Relaxed surfaces of Ba2Ra2O7 (Pmma)

Miller indices refer to the conventional cell with roughly a = 16.8 Å, b = 5.5 Å, c = 4.3 Å. A slab's termination, or an adsorbate's site, needn't be the most stable one. Unless it was free, the lattice is the bulk crystal's, which may come from another functional.

A (401) slab (16 Ba, 56 O and 16 Ra atoms), relaxed in r2SCAN+rVV10 with the first 42 atoms held:
88
Lattice="5.481 0 0 0 24.0627 0 0 0 27.0822" pbc="T T F"
O 0 0.111 11.305
Ba 2.74 18.664 11.433
O 0 18.559 11.537
O 2.74 2.764 11.645
Ra 0 21.359 11.613
Ra 0 15.47 11.742
O 2.74 16.118 11.667
O 2.74 14.652 11.786
O 0 12.766 11.942
Ba 2.74 0 12.038
Ba 2.74 12.031 12.038
O 0 11.297 12.133
Ra 0 8.593 12.333
O 2.74 9.411 12.289
O 2.74 7.945 12.408
O 2.74 21.298 12.43
Ra 0 2.703 12.462
O 0 5.504 12.538
Ba 2.74 5.399 12.642
O 0 23.951 12.77
O 2.74 2.614 13.108
O 2.74 18.377 13.974
O 0 21.102 14.312
Ba 2.74 15.592 14.441
O 0 15.487 14.544
Ra 0 18.287 14.621
Ra 0 12.398 14.749
O 2.74 13.046 14.674
O 2.74 23.755 14.652
O 2.74 11.58 14.793
O 0 9.694 14.949
Ba 2.74 8.96 15.045
Ba 2.74 20.991 15.045
O 0 8.225 15.141
Ra 0 5.521 15.34
O 2.74 6.339 15.296
O 2.74 4.873 15.415
O 2.74 18.226 15.437
O 0 2.432 15.546
Ra 0 23.694 15.469
Ba 2.74 2.327 15.649
O 0 20.879 15.777
O 2.74 0.426 7.91
O 0 3.188 8.283
Ba 2.74 21.718 8.513
O 2.74 5.843 8.614
Ra 0 0.316 8.69
O 2.74 19.196 8.719
Ra 0 18.541 8.778
O 0 21.584 8.833
O 2.74 17.731 8.86
Ba 2.74 3.054 9.037
O 0 15.87 8.957
O 0 14.397 9.137
Ba 2.74 15.118 9.098
O 2.74 12.488 9.336
O 2.74 0.283 9.395
Ra 0 11.688 9.367
Ra 0 5.76 9.497
O 2.74 11.018 9.466
Ba 2.74 8.472 9.646
O 0 8.516 9.708
O 0 2.954 9.756
O 2.74 5.683 10.09
O 2.74 21.469 10.977
O 2.74 23.585 16.105
O 2.74 15.308 16.993
O 0 18.037 17.326
O 0 12.475 17.374
Ba 2.74 12.519 17.436
O 2.74 9.973 17.616
Ra 0 15.231 17.585
O 2.74 8.503 17.746
Ra 0 9.303 17.715
O 2.74 20.708 17.688
O 0 6.594 17.946
Ba 2.74 5.873 17.984
Ba 2.74 17.937 18.045
O 0 5.121 18.125
O 2.74 3.26 18.222
O 0 23.469 18.249
Ra 0 2.45 18.304
O 2.74 1.795 18.363
Ra 0 20.675 18.392
O 2.74 15.148 18.468
Ba 2.74 23.336 18.569
O 0 17.803 18.799
O 2.74 20.565 19.172

A (301) slab (16 Ba, 56 O and 16 Ra atoms), relaxed in r2SCAN+rVV10 with the first 35 atoms held:
88
Lattice="5.481 0 0 0 21.2052 0 0 0 29.1478" pbc="T T F"
O 2.74 9.352 12.192
Ra 0 8.548 12.351
O 0 0.007 12.537
O 2.74 2.681 12.497
O 2.74 7.917 12.518
O 2.74 18.466 12.589
O 0 5.519 12.993
Ba 2.74 5.43 13.11
Ra 0 18.469 13.241
Ba 2.74 0 13.278
Ra 0 2.736 13.314
Ba 2.74 15.776 13.445
O 0 15.686 13.562
O 2.74 2.74 13.966
O 2.74 13.288 14.037
O 0 21.199 14.018
O 2.74 18.524 14.058
Ra 0 12.657 14.204
O 2.74 11.854 14.363
O 0 10.009 14.785
Ba 2.74 9.296 14.984
O 0 8.582 15.183
O 2.74 6.737 15.605
Ra 0 5.934 15.764
O 2.74 0.067 15.909
O 2.74 5.303 15.93
O 0 18.598 15.949
O 2.74 15.851 16.001
O 0 2.905 16.405
Ba 2.74 2.815 16.522
Ra 0 0.122 16.726
Ra 0 15.855 16.654
Ba 2.74 18.591 16.69
Ba 2.74 13.161 16.858
O 0 13.072 16.975
O 0 15.152 7.948
Ba 2.74 14.295 8.182
O 0 13.709 8.336
O 2.74 11.882 8.798
Ra 0 11.111 8.964
O 0 2.64 9.11
O 2.74 5.29 9.06
O 2.74 21.074 9.131
O 2.74 10.475 9.207
Ba 2.74 8.005 9.718
O 0 8.086 9.764
Ba 2.74 2.608 9.874
Ra 0 5.338 9.945
Ra 0 21.072 9.916
Ba 2.74 18.461 10.094
O 2.74 15.92 10.397
O 2.74 5.341 10.543
O 0 18.386 10.477
O 0 2.613 10.602
O 2.74 21.136 10.62
Ra 0 15.361 10.678
O 2.74 14.508 10.823
O 0 12.618 11.313
Ba 2.74 11.904 11.573
O 0 11.189 11.721
O 2.74 0.069 17.373
O 0 18.561 17.43
O 2.74 10.702 17.456
O 2.74 15.917 17.472
Ra 0 10.022 17.562
O 2.74 9.26 17.759
O 0 7.385 18.342
Ba 2.74 6.627 18.52
O 0 5.972 18.803
O 2.74 4.037 18.881
Ra 0 3.265 19.173
O 2.74 2.627 19.289
O 2.74 13.309 19.416
O 0 15.993 19.368
O 2.74 18.683 19.35
O 0 0.295 19.515
Ba 2.74 0.195 19.851
Ra 0 13.276 20.002
Ra 0 18.759 20.046
Ba 2.74 16.02 20.098
O 0 10.454 20.205
Ba 2.74 10.64 20.2
O 2.74 8.254 20.796
O 2.74 18.75 20.84
O 2.74 13.342 20.899
O 0 15.965 20.86
Ra 0 7.799 21.029
O 2.74 6.816 21.142

A (201) slab (12 Ba, 42 O and 12 Ra atoms), relaxed in r2SCAN+rVV10 with the first 24 atoms held:
66
Lattice="5.481 0 0 0 18.9016 0 0 0 29.0883" pbc="T T F"
O 2.74 7.65 12.368
O 2.74 13.207 12.892
Ra 0 12.616 13.17
O 2.74 2.496 13.292
O 0 5.377 13.268
Ba 2.74 5.31 13.399
O 2.74 11.855 13.472
O 0 18.774 13.815
Ra 0 2.698 14.086
O 0 10.116 14.22
O 2.74 16.083 14.361
Ba 2.74 0 14.544
Ba 2.74 9.451 14.544
O 2.74 2.819 14.727
O 0 8.785 14.869
Ra 0 16.204 15.002
O 0 0.127 15.274
O 2.74 7.047 15.617
Ba 2.74 13.591 15.689
O 0 13.524 15.821
O 2.74 16.406 15.796
Ra 0 6.285 15.918
O 2.74 5.695 16.196
O 2.74 11.252 16.721
O 2.74 10.852 8.12
Ra 0 9.942 8.362
O 2.74 9.485 8.688
O 2.74 4.419 9.453
Ba 2.74 7.197 9.626
O 0 7.373 9.618
O 0 1.837 9.933
Ra 0 4.628 10.313
O 0 11.997 10.285
O 2.74 17.992 10.502
Ba 2.74 1.921 10.721
Ba 2.74 11.299 10.692
O 2.74 4.729 10.903
O 0 10.666 10.962
Ra 0 18.143 11.257
O 0 2.072 11.408
O 2.74 9.007 11.825
Ba 2.74 15.592 11.93
O 2.74 18.329 11.954
Ra 0 8.236 12.143
O 0 15.618 12.316
O 0 3.283 16.773
Ra 0 10.666 16.946
O 2.74 0.573 17.134
Ba 2.74 3.31 17.158
O 2.74 9.894 17.263
O 0 16.829 17.681
Ra 0 0.759 17.831
O 0 8.235 18.126
O 2.74 14.172 18.185
Ba 2.74 7.603 18.396
Ba 2.74 16.981 18.368
O 2.74 0.91 18.586
O 0 6.904 18.803
Ra 0 14.273 18.775
O 0 17.065 19.156
O 0 11.528 19.471
Ba 2.74 11.705 19.462
O 2.74 14.483 19.635
O 2.74 9.417 20.4
Ra 0 8.959 20.726
O 2.74 8.05 20.969

A (001) slab (12 Ba, 42 O and 12 Ra atoms), relaxed in r2SCAN+rVV10 with the first 38 atoms held:
66
Lattice="5.481 0 0 0 16.8332 0 0 0 31.6826" pbc="T T F"
O 0 4.208 12.259
Ba 2.74 4.208 12.406
O 2.74 11.01 12.662
O 2.74 14.24 12.662
Ra 0 10.611 13.178
Ra 0 14.639 13.178
O 2.74 1.653 13.591
O 2.74 6.763 13.591
O 2.74 10.07 13.793
O 2.74 15.18 13.793
Ra 0 2.194 14.206
Ra 0 6.222 14.206
O 2.74 2.594 14.722
O 2.74 5.823 14.722
Ba 2.74 12.625 14.978
O 0 12.625 15.125
O 0 8.862 15.249
O 0 16.388 15.249
Ba 2.74 0 15.841
Ba 2.74 8.417 15.841
O 0 0.445 16.433
O 0 7.971 16.433
O 0 4.208 16.557
Ba 2.74 4.208 16.705
O 2.74 11.01 16.961
O 2.74 14.24 16.961
Ra 0 10.611 17.476
Ra 0 14.639 17.476
O 2.74 1.653 17.89
O 2.74 6.763 17.89
O 2.74 10.07 18.091
O 2.74 15.18 18.091
Ra 0 2.194 18.505
Ra 0 6.222 18.505
O 2.74 2.594 19.021
O 2.74 5.823 19.021
Ba 2.74 12.625 19.276
O 0 12.625 19.424
Ba 2.74 4.208 8.271
O 0 4.208 8.462
O 2.74 1.653 9.28
O 2.74 6.764 9.28
Ra 0 2.155 10.009
Ra 0 6.262 10.009
O 2.74 2.594 10.426
O 2.74 5.823 10.426
O 0 8.932 10.967
O 0 16.318 10.967
Ba 2.74 8.438 11.58
Ba 2.74 16.811 11.58
O 0 0.362 12.174
O 0 8.054 12.174
O 0 8.779 19.508
O 0 16.471 19.508
Ba 2.74 0.022 20.103
Ba 2.74 8.395 20.103
O 0 0.515 20.715
O 0 7.901 20.715
O 2.74 11.011 21.257
O 2.74 14.239 21.257
Ra 0 10.571 21.674
Ra 0 14.679 21.674
O 2.74 10.069 22.402
O 2.74 15.181 22.402
O 0 12.625 23.221
Ba 2.74 12.625 23.412

A (100) slab (8 Ba, 28 O and 8 Ra atoms), relaxed in r2SCAN+rVV10:
44
Lattice="5.481 0 0 0 8.5973 0 0 0 32.7532" pbc="T T F"
Ba 2.74 3.49 8.124
O 0 3.698 8.376
O 2.74 1.155 9.439
O 2.74 5.405 9.594
Ra 0 5.878 9.949
Ra 0 1.72 10.051
O 2.74 2.26 10.442
O 2.74 6.424 10.644
O 0 3.747 11.706
O 0 8.009 11.701
Ba 2.74 8.554 12.091
Ba 2.74 4.285 12.207
O 0 0.585 12.61
O 0 4.903 12.624
O 2.74 2.014 13.819
O 2.74 6.337 13.83
Ra 0 2.642 14.368
Ra 0 6.97 14.359
O 2.74 3.148 14.761
O 2.74 7.473 14.762
O 0 0.723 16.369
Ba 2.74 0.85 16.379
O 0 5.021 16.384
Ba 2.74 5.148 16.374
O 2.74 3.174 17.991
O 2.74 7.446 17.993
Ra 0 2.671 18.394
Ra 0 6.94 18.385
O 2.74 2.038 18.923
O 2.74 6.312 18.934
O 0 0.605 20.129
O 0 4.883 20.144
Ba 2.74 8.584 20.546
Ba 2.74 4.255 20.662
O 0 8.045 21.047
O 0 3.71 21.052
O 2.74 2.125 22.109
O 2.74 6.558 22.311
Ra 0 6.019 22.702
Ra 0 1.579 22.804
O 2.74 1.106 23.159
O 2.74 5.454 23.314
O 0 7.997 24.377
Ba 2.74 7.789 24.63

A (401) slab (24 Ba, 84 O and 24 Ra atoms), relaxed in r2SCAN+rVV10 with the first 44 atoms held:
132
Lattice="5.481 0 0 0 24.0627 0 0 0 33.0965" pbc="T T F"
O 2.74 18.377 13.974
O 0 21.102 14.312
Ba 2.74 15.592 14.441
O 0 15.487 14.544
Ra 0 18.287 14.621
Ra 0 12.398 14.749
O 2.74 13.046 14.674
O 2.74 23.755 14.652
O 2.74 11.58 14.793
O 0 9.694 14.949
Ba 2.74 8.96 15.045
Ba 2.74 20.991 15.045
O 0 8.225 15.141
Ra 0 5.521 15.34
O 2.74 6.339 15.296
O 2.74 4.873 15.415
O 2.74 18.226 15.437
O 0 2.432 15.546
Ra 0 23.694 15.469
Ba 2.74 2.327 15.649
O 0 20.879 15.777
O 2.74 23.605 16.115
O 2.74 15.305 16.981
O 0 18.031 17.32
Ba 2.74 12.521 17.448
O 0 12.415 17.551
Ra 0 15.216 17.628
O 2.74 9.974 17.681
O 2.74 20.684 17.659
O 2.74 8.508 17.8
Ra 0 9.326 17.757
O 0 6.622 17.956
O 0 5.154 18.148
Ba 2.74 5.888 18.052
Ba 2.74 17.919 18.052
Ra 0 2.45 18.347
O 2.74 3.268 18.303
O 2.74 1.802 18.423
O 2.74 15.155 18.445
Ra 0 20.623 18.476
O 0 23.423 18.553
Ba 2.74 23.318 18.656
O 0 17.808 18.784
O 2.74 20.533 19.122
O 2.74 0.422 7.914
O 0 3.186 8.268
Ba 2.74 21.727 8.526
O 2.74 5.845 8.595
Ra 0 0.328 8.692
Ra 0 18.533 8.702
O 2.74 19.208 8.707
O 2.74 17.742 8.842
O 0 21.614 8.843
O 0 15.865 8.909
Ba 2.74 3.061 9.022
O 0 14.394 9.106
Ba 2.74 15.12 9.08
Ra 0 11.683 9.322
O 2.74 12.489 9.325
O 2.74 0.289 9.399
Ra 0 5.767 9.485
O 2.74 11.018 9.452
Ba 2.74 8.474 9.634
O 0 2.958 9.742
O 0 8.511 9.716
O 2.74 5.686 10.07
O 2.74 21.479 11.005
O 0 0.129 11.318
O 0 18.535 11.366
Ba 2.74 18.682 11.406
O 2.74 2.764 11.625
Ra 0 21.357 11.602
Ra 0 15.486 11.696
O 2.74 16.125 11.663
O 2.74 14.656 11.76
O 0 12.769 11.881
Ba 2.74 0.004 12.046
Ba 2.74 12.019 12.023
O 0 11.295 12.051
O 2.74 9.404 12.286
Ra 0 2.715 12.449
O 2.74 7.936 12.367
Ra 0 8.587 12.356
O 0 5.489 12.501
O 2.74 21.319 12.462
Ba 2.74 5.404 12.615
O 0 23.977 12.78
O 2.74 2.622 13.09
O 2.74 12.225 20.007
O 0 14.933 20.317
Ba 2.74 9.443 20.482
O 0 9.358 20.596
Ra 0 12.132 20.647
O 2.74 17.591 20.634
Ra 0 6.261 20.741
O 2.74 6.911 20.73
O 2.74 5.443 20.81
O 0 3.552 21.045
Ba 2.74 2.828 21.073
Ba 2.74 14.843 21.051
O 0 2.079 21.215
O 2.74 0.192 21.337
O 2.74 22.786 21.433
Ra 0 23.424 21.4
O 2.74 12.083 21.472
Ra 0 17.553 21.495
Ba 2.74 20.228 21.691
O 0 20.375 21.731
O 0 14.718 21.778
O 2.74 17.431 22.091
O 2.74 9.162 23.026
O 0 6.336 23.38
O 0 11.89 23.354
Ba 2.74 6.373 23.462
O 2.74 3.829 23.644
Ra 0 9.081 23.611
O 2.74 14.558 23.697
O 2.74 2.358 23.771
Ra 0 3.165 23.775
O 0 0.453 23.99
Ba 2.74 23.79 24.017
Ba 2.74 11.786 24.074
O 0 23.046 24.187
O 0 17.296 24.254
O 2.74 21.168 24.254
Ra 0 14.519 24.404
O 2.74 19.702 24.389
Ra 0 20.377 24.394
O 2.74 9.002 24.501
Ba 2.74 17.183 24.571
O 0 11.662 24.829
O 2.74 14.425 25.182
